Relaxed surfaces of InHf3B2NPb (R3m)

Miller indices refer to the conventional cell with roughly a = 3.2 Å, c = 42.9 Å. A slab's termination, or an adsorbate's site, needn't be the most stable one. Unless it was free, the lattice is the bulk crystal's, which may come from another functional.

A (0001) slab (2 B, 3 Hf, 1 In, 1 N and 1 Pb atoms), relaxed in r2SCAN with the first 4 atoms held:
8
Lattice="3.2203 0 0 -1.6101 2.7888 0 0 0 25.9404" pbc="T T F"
B 0 0 11.579
B 1.61 0.93 11.599
Hf 0 1.859 13.315
N 0 0 14.695
In 0 0 7.448
Hf 0 1.859 9.953
Hf 1.61 0.93 15.876
Pb 0 1.859 18.521

A (01-15) slab (8 B, 12 Hf, 4 In, 4 N and 4 Pb atoms), relaxed in r2SCAN with the first 11 atoms held:
32
Lattice="3.2203 0 0 1.6101 14.7923 0 0 0 25.5699" pbc="T T F"
In 1.61 12.415 11.122
Hf 3.22 3.727 11.185
B 1.61 1.806 11.528
B 3.22 1.495 12.404
Pb 3.22 8.593 12.795
Hf 3.22 14.448 12.775
Hf 1.61 5.88 12.876
N 3.22 4.453 13.383
Hf 1.61 2.851 13.832
In 3.22 11.538 13.77
B 3.22 0.93 14.175
Pb 3.22 10.218 7.136
Hf 1.61 7.523 7.696
N 3.22 6.114 7.981
In 3.22 13.147 8.495
Hf 1.61 4.616 8.633
B 3.22 2.803 9
B 1.61 2.364 9.654
Pb 1.61 9.584 10.03
Hf 3.22 0.577 10.056
Hf 3.22 6.795 10.242
N 1.61 5.288 10.723
B 1.61 0.632 15.026
Hf 1.61 13.551 15.346
Hf 3.22 4.922 15.529
Pb 1.61 7.563 15.82
N 1.61 3.583 16.075
Hf 3.22 1.985 16.336
In 1.61 10.641 16.585
B 1.61 0.156 16.814
B 1.61 14.578 17.525
Hf 3.22 12.913 17.961

A (11-20) slab (14 B, 21 Hf, 7 In, 7 N and 7 Pb atoms), relaxed in r2SCAN:
56
Lattice="5.5777 0 0 1.8592 14.043 0 0 0 24.6608" pbc="T T F"
Pb 5.724 10.726 7.022
Hf 5.504 2.595 7.525
In 5.747 13.915 7.533
B 3.634 4.024 7.644
B 1.794 4.086 7.637
Hf 5.412 5.727 7.602
Hf 1.993 8.213 7.566
N 3.705 7.114 7.658
Pb 2.9 10.966 8.612
In 2.874 13.994 8.952
Hf 2.751 2.406 9.102
Hf 2.742 5.745 9.127
N 6.478 7.157 9.063
Hf 4.644 8.372 9.058
B 0.879 4.053 9.191
B 4.599 4.08 9.207
Pb 5.671 10.939 10.524
Hf 5.539 2.381 10.735
Hf 5.554 5.811 10.741
N 3.729 7.215 10.741
Hf 1.886 8.388 10.699
In 5.578 13.955 10.71
B 1.811 4.046 10.762
B 3.685 4.028 10.761
Hf 2.752 2.373 12.33
B 0.899 4.045 12.33
B 4.608 4.054 12.33
Hf 2.777 5.806 12.33
N 6.524 7.223 12.33
Hf 4.669 8.414 12.33
Pb 2.845 10.911 12.33
In 2.781 13.955 12.33
Hf 5.539 2.381 13.926
B 1.811 4.046 13.899
B 3.685 4.028 13.9
Hf 5.554 5.811 13.919
N 3.729 7.215 13.919
Hf 1.886 8.388 13.962
In 5.578 13.955 13.951
Pb 5.671 10.939 14.137
B 0.879 4.053 15.47
B 4.599 4.08 15.454
Hf 2.742 5.745 15.534
Hf 2.751 2.406 15.559
N 6.478 7.157 15.598
Hf 4.644 8.372 15.603
In 2.874 13.994 15.709
Pb 2.9 10.966 16.049
B 3.634 4.024 17.016
B 1.794 4.086 17.024
N 3.705 7.114 17.003
Hf 5.504 2.595 17.136
Hf 5.412 5.727 17.059
Hf 1.993 8.213 17.095
In 5.747 13.915 17.128
Pb 5.724 10.726 17.639

A (10-11) slab (8 B, 12 Hf, 4 In, 4 N and 4 Pb atoms), relaxed in r2SCAN with the first 11 atoms held:
32
Lattice="3.2203 0 0 -1.6101 14.0738 0 0 0 26.6744" pbc="T T F"
Hf 0 8.575 11.584
B 0 4.293 11.867
N 1.61 7.443 12.59
B 1.61 4.334 12.796
In 1.61 0.264 13.065
Pb 0 11.242 13.27
Hf 0 6.128 13.609
Hf 0 2.77 13.831
Hf 1.61 8.759 14.366
B 1.61 4.477 14.65
N 0 7.627 15.373
Pb 0 10.68 7.363
In 0 13.96 7.541
Hf 0 2.457 8.336
Hf 1.61 8.401 8.909
B 1.61 3.929 9.216
N 0 7.251 9.725
B 0 4.125 10.04
In 0 0.047 10.27
Pb 1.609 11.098 10.343
Hf 1.61 5.959 10.771
Hf 1.61 2.53 11.106
B 0 4.496 15.533
In 0 0.327 15.986
Hf 1.61 6.281 16.316
Hf 1.61 2.917 16.539
Pb 1.61 11.339 16.479
Hf 0 8.795 17.22
B 0 4.55 17.398
B 1.61 4.71 18.179
N 1.611 7.727 18.212
Hf 0 6.324 18.934

A (01-14) slab (24 B, 36 Hf, 12 In, 12 N and 12 Pb atoms), relaxed in r2SCAN with the first 41 atoms held:
96
Lattice="3.2203 0 0 0 43.5809 0 0 0 27.2049" pbc="T T F"
Hf 1.61 35.933 11.34
Hf 0 4.152 11.58
Hf 1.61 29.715 11.617
N 0 34.54 11.933
In 0 41.636 11.889
B 1.61 2.255 12.039
B 1.61 16.763 12.034
Pb 1.61 23.872 11.993
Hf 0 21.168 12.239
Hf 0 14.95 12.516
Hf 1.61 32.968 12.479
N 1.61 19.775 12.832
In 1.61 26.871 12.787
B 0 1.998 12.933
Pb 0 9.107 12.892
B 0 31.071 12.938
Hf 1.61 6.404 13.138
Hf 1.61 0.185 13.414
Hf 0 18.203 13.377
N 0 5.01 13.73
In 0 12.106 13.686
B 1.61 16.306 13.837
B 1.61 30.814 13.831
Pb 1.61 37.923 13.79
Hf 0 35.22 14.036
Hf 1.61 3.438 14.276
Hf 0 29.001 14.313
N 1.61 33.826 14.629
In 1.61 40.922 14.585
B 0 1.541 14.735
B 0 16.049 14.73
Pb 0 23.158 14.689
Hf 1.61 20.455 14.935
Hf 1.61 14.236 15.212
Hf 0 32.254 15.174
N 0 19.061 15.528
In 0 26.157 15.483
B 1.61 1.284 15.629
Pb 1.61 8.393 15.588
B 1.61 30.357 15.634
Hf 0 5.69 15.834
Pb 0 10.334 7.096
Hf 1.61 7.702 7.865
Pb 1.61 39.175 8.034
N 0 6.323 8.239
In 0 13.255 8.337
B 1.61 17.542 8.828
Hf 0 36.511 8.751
Hf 1.61 4.869 8.978
Pb 0 24.474 9.008
N 1.61 35.126 9.127
In 1.61 42.196 9.226
B 0 17.406 9.303
B 0 3.087 9.459
Hf 1.61 21.854 9.662
Hf 1.61 15.502 9.821
Hf 0 33.669 9.882
Pb 1.61 9.907 10.016
B 1.61 2.694 10.14
N 0 20.502 10.093
In 0 27.429 10.155
B 1.61 31.88 10.371
Hf 0 7.149 10.469
Hf 0 0.932 10.648
Hf 1.61 18.955 10.67
N 1.61 5.673 11.017
Pb 0 38.719 10.962
In 1.61 12.724 11.084
B 0 16.983 11.143
B 0 31.499 11.067
Hf 1.61 17.475 16.018
Hf 0 43.035 16.051
N 1.61 4.368 16.461
B 0 15.615 16.462
B 0 30.114 16.502
In 1.61 11.387 16.56
Hf 1.61 34.422 16.744
Hf 0 2.763 16.821
Hf 1.61 28.26 16.931
Pb 0 37.079 16.877
B 1.61 15.38 17.334
B 1.61 0.955 17.43
N 0 33.12 17.371
In 0 40.211 17.463
Hf 0 19.613 17.644
Hf 1.61 31.541 17.728
Pb 1.61 22.275 17.78
Hf 0 13.652 17.861
B 0 0.627 18.159
N 1.61 18.292 18.264
In 1.61 25.408 18.333
B 0 29.739 18.313
Hf 0 16.77 18.57
Hf 1.61 42.573 18.703
B 1.61 29.409 19.041
Hf 0 27.769 19.573

A (02-27) slab (16 B, 24 Hf, 8 In, 8 N and 8 Pb atoms), relaxed in r2SCAN with the first 25 atoms held:
64
Lattice="3.2203 0 0 1.6101 28.83 0 0 0 26.6678" pbc="T T F"
N 1.61 5.918 11.183
Pb 1.61 24.087 11.575
Hf 3.22 4.364 11.777
B 1.61 16.983 11.838
Hf 3.22 21.393 11.905
B 1.61 2.483 12.295
In 1.61 27.11 12.276
Hf 3.22 15.186 12.376
N 1.61 20.018 12.541
Pb 3.22 9.357 12.934
Hf 3.22 18.464 13.135
B 3.22 2.254 13.196
Hf 1.61 6.663 13.264
In 3.22 12.38 13.634
Hf 1.61 0.456 13.734
B 1.61 16.583 13.654
N 3.22 5.289 13.899
Pb 3.22 23.458 14.292
Hf 1.61 3.735 14.494
B 3.22 16.354 14.555
Hf 1.61 20.763 14.622
B 3.22 1.853 15.012
In 3.22 26.48 14.992
Hf 1.61 14.557 15.093
N 3.22 19.389 15.258
Pb 3.22 10.411 7.137
Hf 1.61 7.804 7.943
In 3.22 13.377 8.242
N 3.22 6.436 8.363
B 1.61 17.669 8.607
Pb 3.22 24.6 8.575
B 3.22 17.546 9.088
Hf 1.61 5.015 9.161
Hf 1.61 22 9.31
In 3.22 27.593 9.623
B 3.22 3.245 9.691
Hf 1.61 15.66 9.662
N 3.22 20.661 9.783
Pb 1.61 10.073 10.072
B 1.61 2.876 10.392
Hf 1.61 19.133 10.407
Hf 3.22 7.34 10.549
Hf 3.22 1.124 10.943
B 3.22 17.177 10.94
In 1.61 12.929 11.005
Hf 1.61 17.817 15.798
B 1.61 1.635 15.885
Hf 3.22 5.955 15.995
Pb 1.61 8.604 16.051
B 3.22 15.972 16.299
Hf 1.61 28.626 16.373
In 1.61 11.72 16.547
N 1.61 4.667 16.657
Hf 3.22 3.101 17.068
B 1.61 15.762 17.179
Hf 3.22 20.004 17.356
Pb 1.61 22.669 17.413
B 1.61 1.319 17.707
Hf 3.22 14.048 17.758
In 1.61 25.822 17.865
N 1.61 18.702 18.018
B 3.22 1.013 18.447
Hf 3.22 17.189 18.371
Hf 3.22 28.22 19.03

A (0 2 -2 13) slab (16 B, 24 Hf, 8 In, 8 N and 8 Pb atoms), relaxed in r2SCAN with the first 25 atoms held:
64
Lattice="3.2203 0 0 1.6101 30.5757 0 0 0 25.8877" pbc="T T F"
B 3.22 27.32 10.927
Hf 1.61 16.525 11.343
In 1.61 7.349 11.442
Pb 3.22 19.236 11.497
N 3.22 15.06 11.724
B 1.61 26.935 11.774
Hf 1.61 13.425 12.033
Hf 3.22 25.071 11.983
B 3.22 11.481 12.208
Hf 1.61 0.687 12.623
In 3.22 22.085 12.723
Pb 3.22 3.397 12.778
N 1.61 29.797 13.005
B 1.61 11.096 13.054
Hf 3.22 9.232 13.264
Hf 3.22 28.162 13.313
B 1.61 26.218 13.489
Hf 3.22 15.423 13.904
In 3.22 6.247 14.004
Pb 1.61 18.133 14.058
N 1.61 13.958 14.286
B 3.22 25.833 14.335
Hf 1.61 23.968 14.545
Hf 3.22 12.323 14.594
B 1.61 10.379 14.77
Pb 3.22 5.474 7.272
Hf 1.61 2.733 7.615
N 3.22 1.3 7.785
Hf 3.22 30.342 8.325
B 1.61 28.488 8.533
Pb 1.61 20.242 8.611
In 3.22 8.296 8.888
Hf 3.22 17.521 8.883
N 1.61 16.091 9.039
B 3.22 27.991 9.103
Hf 1.61 26.231 9.489
Hf 3.22 14.537 9.562
B 1.61 12.697 9.775
Hf 3.22 1.813 10.088
Pb 1.61 4.616 10.103
In 1.61 23.081 10.066
N 1.61 0.262 10.449
B 3.22 12.211 10.402
Hf 1.61 10.386 10.633
Hf 1.61 29.246 10.833
Hf 1.61 30.076 15.181
In 1.61 21.023 15.293
B 3.22 10.008 15.59
N 3.22 28.7 15.619
Pb 1.61 2.107 15.707
Hf 1.61 8.115 15.748
Hf 1.61 27.079 15.741
B 3.22 25.212 16.111
Hf 1.61 14.235 16.466
In 1.61 5.106 16.729
B 1.61 24.776 16.784
N 3.22 12.854 16.891
Hf 1.61 11.242 17.013
Pb 3.22 16.812 17.006
Hf 3.22 23.047 17.087
B 3.22 9.379 17.333
In 3.22 19.891 17.784
B 1.61 8.947 18.007
Hf 3.22 7.251 18.296

A (12-35) slab (20 B, 30 Hf, 10 In, 10 N and 10 Pb atoms), relaxed in r2SCAN with the first 29 atoms held:
80
Lattice="8.52 0 0 -0.6086 14.1525 0 0 0 25.4512" pbc="T T F"
N 3.043 6.617 10.87
Hf 4.869 5.204 11.047
In 7.911 13.499 11.023
B 6.694 3.458 11.183
B 0 3.394 11.529
Hf 1.826 1.734 11.676
Hf 6.694 7.716 11.716
Pb 4.869 10.29 11.684
N 0 6.486 11.916
Hf 1.826 5.073 12.093
In 4.869 13.368 12.069
B 3.651 3.327 12.229
B 5.477 3.264 12.575
Hf 7.303 1.603 12.722
Pb 1.826 10.159 12.73
Hf 3.651 7.585 12.762
N 5.477 6.355 12.962
Hf 7.303 4.942 13.139
In 1.826 13.238 13.115
B 0.609 3.196 13.275
B 2.434 3.133 13.621
Hf 4.26 1.472 13.767
Hf 0.609 7.454 13.808
Pb 7.303 10.028 13.776
N 2.434 6.224 14.008
Hf 4.26 4.811 14.185
In 7.303 13.107 14.161
B 6.086 3.065 14.321
B 7.911 3.002 14.667
Pb 0.176 10.661 7.115
Hf 1.925 8.103 7.684
N 3.546 6.827 7.826
In 0.138 13.759 7.958
Hf 5.375 5.599 8.066
Pb 5.624 10.611 8.124
B 7.337 3.968 8.278
B 0.528 3.801 8.513
Hf 2.33 2.273 8.568
Hf 7.373 8.055 8.643
N 0.638 6.895 8.764
In 5.558 13.662 8.941
Hf 2.387 5.431 9.029
B 4.231 3.782 9.165
Pb 2.599 10.665 9.212
B 6.071 3.618 9.4
Hf 7.906 2.007 9.554
Hf 4.243 8.007 9.559
N 6.074 6.719 9.802
In 2.523 13.651 9.827
Hf 7.932 5.388 10.028
B 1.193 3.589 10.202
Pb 7.964 10.519 10.415
B 3.033 3.533 10.516
Hf 4.866 1.871 10.6
Hf 1.24 7.911 10.703
Hf 1.198 1.309 14.797
Hf 6.06 7.271 14.958
N 7.908 6.093 15.08
Pb 4.299 9.901 15.118
Hf 1.217 4.667 15.206
B 3.026 2.941 15.319
In 4.264 12.954 15.38
B 4.864 2.885 15.652
Hf 6.677 1.189 15.844
Hf 3.041 7.166 15.86
N 4.808 5.927 16.115
Hf 6.616 4.534 16.218
B -0.02 2.864 16.345
Pb 1.335 9.732 16.39
In 1.35 12.86 16.47
B 1.799 2.731 16.638
Hf 3.608 1.23 16.917
Hf 0.185 6.952 16.888
N 1.914 5.847 17.037
Hf 3.589 4.398 17.144
Pb 6.815 9.473 17.21
In 6.931 12.67 17.234
B 5.478 2.734 17.347
B 7.212 2.619 17.588
Hf 0.525 1.243 17.909

A (11-23) slab (14 B, 21 Hf, 7 In, 7 N and 7 Pb atoms), relaxed in r2SCAN with the first 19 atoms held:
56
Lattice="5.5777 0 0 -0.9296 14.135 0 0 0 26.0404" pbc="T T F"
Pb 2.789 10.276 11.126
In 2.789 13.359 11.479
Hf 0 1.657 11.758
B 1.859 3.296 11.946
B 3.718 3.276 11.944
Hf 0 5.001 12.142
N 3.718 6.372 12.299
Hf 1.859 7.559 12.435
Pb 0 10.093 12.726
In 0 13.175 13.079
Hf 2.789 1.474 13.358
B 0.93 3.093 13.544
B 4.648 3.113 13.546
Hf 2.789 4.817 13.741
N 0.93 6.188 13.899
Hf 4.648 7.376 14.035
Pb 2.789 9.91 14.325
In 2.789 12.992 14.679
Hf 0 1.291 14.958
Pb 2.81 10.595 7.531
N 0.666 6.962 7.731
Hf 4.611 8.047 7.807
In 2.977 13.638 8.29
Hf -0.033 2.193 8.587
B 3.683 3.632 8.869
B 1.863 3.662 8.87
Hf -0.008 5.341 8.97
N 3.701 6.775 9.141
Pb 0.02 10.578 9.135
Hf 1.803 7.865 9.172
In 0.102 13.565 9.739
Hf 2.798 1.842 10.132
B 0.934 3.462 10.4
B 4.639 3.499 10.408
Hf 2.798 5.203 10.523
N 0.925 6.539 10.674
Hf 4.666 7.808 10.891
B 1.849 2.944 15.111
B 3.713 2.915 15.105
Hf -0.024 4.627 15.296
N 3.695 6.043 15.491
Hf 1.817 7.161 15.713
Pb 0.067 9.732 16.326
In 0.087 12.779 16.418
Hf 2.778 1.113 16.593
B 0.907 2.75 16.656
B 4.637 2.772 16.653
Hf 2.75 4.444 16.904
N 0.89 5.782 17.087
Hf 4.702 6.932 17.182
In 2.941 12.534 17.83
Pb 2.898 9.366 17.895
Hf -0.044 1.101 18.143
B 1.841 2.644 18.209
B 3.686 2.626 18.197
Hf -0.023 4.167 18.361

A (22-43) slab (26 B, 39 Hf, 13 In, 13 N and 13 Pb atoms), relaxed in r2SCAN with the first 40 atoms held:
104
Lattice="5.5777 0 0 0.9296 28.1322 0 0 0 25.3027" pbc="T T F"
Pb 5.578 10.695 10.715
In 5.578 13.793 10.893
Hf 1.859 16.239 11.033
B 3.718 17.885 11.127
B 5.578 17.865 11.126
Hf 1.859 19.598 11.225
N 5.578 20.976 11.304
Hf 3.718 22.169 11.373
Pb 1.859 24.715 11.519
In 1.859 27.813 11.696
Hf 2.789 2.126 11.837
B 0.93 3.753 11.93
B 4.648 3.773 11.931
Hf 2.789 5.486 12.029
N 0.93 6.864 12.108
Hf 4.648 8.057 12.177
Pb 2.789 10.603 12.322
In 2.789 13.701 12.5
Hf 4.648 16.146 12.64
B 0.93 17.793 12.735
B 2.789 17.773 12.734
Hf 4.648 19.506 12.833
N 2.789 20.884 12.912
Hf 0.93 22.077 12.98
Pb 4.648 24.623 13.126
In 4.648 27.721 13.304
Hf 5.578 2.034 13.444
B 1.859 3.681 13.538
B 3.718 3.661 13.537
Hf 5.578 5.394 13.637
N 3.718 6.771 13.716
Hf 1.859 7.965 13.784
Pb 5.578 10.511 13.93
In 5.578 13.609 14.108
Hf 1.859 16.054 14.248
B 3.718 17.701 14.342
B 5.578 17.681 14.341
Hf 1.859 19.414 14.44
N 5.578 20.791 14.519
Hf 3.718 21.985 14.588
Pb 5.551 10.875 7.32
In 5.713 13.911 7.702
Hf 1.807 16.586 7.842
Pb 1.996 24.741 7.932
B 5.519 18.016 8.031
B 3.68 18.078 8.017
Hf 1.714 19.724 8.08
N 5.583 21.114 8.234
Hf 3.86 22.209 8.219
In 2.047 27.888 8.548
Hf 2.739 2.496 8.632
Pb 2.771 10.611 8.736
B 0.878 3.925 8.828
B 4.618 3.98 8.819
Hf 2.67 5.63 8.896
N 0.951 7.027 9.047
Hf 4.854 8.179 8.965
In 2.879 13.789 9.147
Hf 4.626 16.318 9.398
Pb 4.736 24.88 9.512
B 0.906 17.986 9.587
B 2.766 17.964 9.566
Hf 4.621 19.652 9.606
N 2.765 21.06 9.642
Hf 0.924 22.265 9.728
In 4.739 27.903 9.931
Hf 5.572 2.226 10.193
B 1.842 3.889 10.389
B 3.703 3.855 10.371
Hf 5.553 5.565 10.405
N 3.728 6.96 10.432
Hf 1.916 8.148 10.535
Hf 2.773 1.943 15.086
B 0.908 3.586 15.101
B 4.627 3.613 15.081
In 1.952 27.592 15.085
Pb 1.933 24.538 15.19
Hf 2.761 5.273 15.25
N 0.908 6.671 15.373
Hf 4.65 7.88 15.416
Pb 2.858 10.455 15.941
In 2.874 13.503 15.856
Hf 4.638 15.954 15.887
B 0.914 17.632 15.889
B 2.768 17.602 15.902
Hf 4.626 19.272 16.048
N 2.769 20.677 16.158
Hf 0.911 21.86 16.176
In 4.82 27.507 16.477
B 3.661 3.477 16.635
Hf 5.526 2.038 16.675
B 1.821 3.53 16.652
Hf 5.428 5.173 16.773
N 3.72 6.575 16.774
Hf 2.001 7.661 16.917
Pb 4.726 24.368 16.928
In 5.753 13.311 17.253
B 5.527 17.487 17.437
Pb 5.7 10.127 17.511
Hf 1.816 16.04 17.467
B 3.686 17.536 17.453
Hf 1.737 19.183 17.583
N 5.584 20.586 17.593
Hf 3.873 21.609 17.738

A (01-18) slab (10 B, 15 Hf, 5 In, 5 N and 5 Pb atoms), relaxed in r2SCAN with the first 12 atoms held:
40
Lattice="3.2203 0 0 0 15.8907 0 0 0 26.8262" pbc="T T F"
Hf 0 12.797 11.933
B 1.61 14.672 11.874
In 0 9.762 12.429
Hf 0 3.026 13.07
N 1.61 1.535 13.332
Pb 1.61 5.715 13.442
B 1.61 13.819 13.526
Hf 0 15.771 13.507
B 0 13.367 14.338
Hf 1.61 11.492 14.397
In 1.61 8.457 14.894
Hf 1.61 1.721 15.534
In 0 12.424 7.669
Pb 1.61 8.193 8.062
Hf 0 5.462 8.227
N 1.61 4.036 8.306
Hf 0 2.474 8.729
B 1.61 0.645 8.805
B 0 0.111 9.361
Hf 1.61 14.193 9.486
In 1.61 10.879 9.91
Hf 1.61 4.374 10.644
N 0 2.807 10.885
Pb 0 7.154 10.853
Hf 1.61 1.189 11.14
B 0 15.14 11.092
N 0 0.236 15.802
Hf 1.61 14.451 15.924
B 0 12.533 15.959
Pb 0 4.349 16.195
Hf 0 10.188 16.77
B 1.61 12.083 16.757
In 0 7.158 17.555
Hf 0 0.275 17.971
Hf 0 13.179 18.279
N 1.61 14.781 18.305
B 1.61 11.311 18.441
Pb 1.61 2.848 18.771
B 0 10.827 19.086
Hf 1.61 9.13 19.273

A (12-35) slab (20 B, 30 Hf, 10 In, 10 N and 10 Pb atoms), relaxed in r2SCAN with the first 32 atoms held:
80
Lattice="8.52 0 0 -0.6086 14.1525 0 0 0 25.113" pbc="T T F"
B 0 3.394 10.638
Hf 1.826 1.734 10.784
Hf 6.694 7.716 10.824
Pb 4.869 10.29 10.792
N 0 6.486 11.025
Hf 1.826 5.073 11.202
In 4.869 13.368 11.177
B 3.651 3.327 11.338
B 5.477 3.264 11.684
Hf 7.303 1.603 11.83
Pb 1.826 10.159 11.838
Hf 3.651 7.585 11.87
N 5.477 6.355 12.07
Hf 7.303 4.942 12.248
In 1.826 13.238 12.223
B 0.609 3.196 12.383
B 2.434 3.133 12.73
Hf 4.26 1.472 12.876
Hf 0.609 7.454 12.916
Pb 7.303 10.028 12.884
N 2.434 6.224 13.116
Hf 4.26 4.811 13.294
In 7.303 13.107 13.269
B 6.086 3.065 13.429
B 7.911 3.002 13.776
Hf 1.217 1.341 13.922
Pb 4.26 9.897 13.93
Hf 6.086 7.323 13.962
N 7.911 6.093 14.162
Hf 1.217 4.681 14.34
In 4.26 12.976 14.315
B 3.043 2.934 14.475
Pb 5.622 10.535 7.312
Hf 2.483 2.307 7.742
B 0.736 3.703 7.685
Hf 7.395 8.003 7.832
N 0.521 6.803 8.001
Hf 2.285 5.43 8.126
In 5.629 13.62 8.064
B 4.218 3.739 8.329
Pb 2.579 10.471 8.357
Hf 7.869 2.134 8.636
B 5.975 3.622 8.683
Hf 4.339 7.948 8.8
N 6.099 6.762 8.861
Hf 7.864 5.249 9.064
In 2.542 13.522 9.092
B 1.234 3.62 9.347
Pb 8.02 10.524 9.396
Hf 4.857 1.846 9.713
B 3.049 3.544 9.686
Hf 1.19 7.858 9.735
N 3.028 6.635 9.919
In -0.515 13.54 9.965
Hf 4.884 5.223 10.107
B 6.666 3.449 10.334
B 4.862 2.875 14.786
Hf 6.68 1.198 14.986
Hf 3.023 7.111 15.109
N 4.862 5.95 15.264
Pb 1.284 9.775 15.337
B -0.023 2.832 15.427
Hf 6.666 4.522 15.386
In 1.249 12.867 15.471
B 1.767 2.755 15.778
Hf 0 7.05 16.003
Hf 3.623 1.189 16.145
N 1.755 5.777 16.251
B 5.524 2.705 16.448
Hf 3.577 4.323 16.415
In 6.768 12.667 16.404
Pb 6.781 9.593 16.536
B 7.279 2.621 16.757
Hf 5.652 6.824 17.038
Hf 0.543 1.131 17.069
N 7.392 5.742 17.175
Hf 0.521 4.275 17.306
In 3.696 12.36 17.341
B 2.222 2.634 17.468
Pb 3.734 9.22 17.45
